Relaxed surfaces of HfSnAu (F-43m)

Miller indices refer to the conventional cell with roughly a = 6.4 Å. A slab's termination, or an adsorbate's site, needn't be the most stable one. Unless it was free, the lattice is the bulk crystal's, which may come from another functional.

A (331) slab (10 Au, 10 Hf and 10 Sn atoms), relaxed in r2SCAN with the first 12 atoms held:
30
Lattice="4.5711 0 0 2.2856 9.9626 0 0 0 29.0892" pbc="T T F"
Sn 4.571 4.195 11.949
Au 2.286 2.622 12.32
Hf 4.571 1.049 12.691
Sn 2.286 7.865 13.432
Au 4.571 6.292 13.803
Hf 2.286 4.719 14.174
Sn 2.286 1.573 14.915
Au 0 0 15.286
Hf 4.571 8.39 15.657
Sn 4.571 5.243 16.398
Au 2.286 3.67 16.769
Hf 4.571 2.097 17.14
Sn 4.571 2.997 7.626
Au 2.286 1.44 8.027
Hf 2.286 9.928 8.331
Sn 2.286 6.921 8.673
Au 4.571 5.314 9.241
Hf 2.286 3.794 9.693
Sn 2.286 0.475 10.532
Au 2.286 8.835 10.879
Hf 4.571 7.257 11.145
Sn 2.286 8.87 17.91
Au 4.571 7.255 18.22
Hf 2.286 5.511 18.979
Sn 2.286 2.534 19.286
Au 4.571 0.99 19.871
Hf 4.571 9.444 19.974
Hf 4.571 3.736 20.819
Sn 4.571 6.743 21.061
Au 2.286 5.029 21.636

A (100) slab (10 Au, 10 Hf and 10 Sn atoms), relaxed in r2SCAN with the first 12 atoms held:
30
Lattice="4.5711 0 0 0 9.1423 0 0 0 29.5453" pbc="T T F"
Au 0 2.286 12.348
Au 0 6.857 12.348
Hf 0 0 13.965
Sn 2.286 2.286 13.965
Hf 0 4.571 13.965
Sn 2.286 6.857 13.965
Au 2.286 0 15.581
Au 2.286 4.571 15.581
Sn 0 0 17.197
Hf 2.286 2.286 17.197
Sn 0 4.571 17.197
Hf 2.286 6.857 17.197
Sn 2.287 6.036 7.072
Sn 0.002 1.394 7.5
Au 2.288 3.013 7.871
Hf 4.57 7.609 8.002
Hf 0.003 4.485 8.1
Au 2.285 0.052 9.208
Hf 2.252 6.541 10.137
Hf 2.275 2.618 10.55
Sn 4.567 9.096 10.766
Sn 4.544 4.611 10.878
Au 4.551 2.28 18.786
Au 4.551 6.864 18.789
Hf 4.505 4.571 20.222
Hf 4.173 0.001 20.306
Sn 2.097 2.024 20.782
Sn 2.097 7.119 20.782
Au 2.201 4.571 21.598
Au 0.714 0.007 22.595

A (111) slab (4 Au, 4 Hf and 4 Sn atoms), relaxed in r2SCAN with the first 6 atoms held:
12
Lattice="4.5711 0 0 -2.2856 3.9587 0 0 0 28.0631" pbc="T T F"
Sn 2.286 1.32 11.232
Au 0 0 12.165
Hf 0 2.639 13.098
Sn 0 0 14.965
Au 0 2.639 15.898
Hf 2.286 1.32 16.831
Sn 0 2.639 7.425
Au 2.286 1.32 8.472
Hf 0 0 9.301
Sn 0 2.639 18.61
Au 2.286 1.32 19.896
Hf 0 0 19.981

A (110) slab (7 Au, 7 Hf and 7 Sn atoms), relaxed in r2SCAN:
21
Lattice="4.5711 0 0 0 6.4646 0 0 0 28.7134" pbc="T T F"
Sn 0 3.374 7.254
Au 2.286 1.569 7.482
Hf 0 0.019 7.557
Hf 2.286 3.226 9.684
Au 0 4.831 9.811
Sn 2.286 6.454 9.769
Au 2.286 1.632 12.001
Sn 0 3.217 12.039
Hf 0 0.011 12.139
Hf 2.286 3.158 14.357
Au 0 4.76 14.357
Sn 2.286 6.449 14.357
Hf 0 0.011 16.574
Au 2.286 1.632 16.712
Sn 0 3.217 16.674
Au 0 4.831 18.902
Sn 2.286 6.454 18.944
Hf 2.286 3.226 19.029
Hf 0 0.019 21.157
Au 2.286 1.569 21.231
Sn 0 3.374 21.459
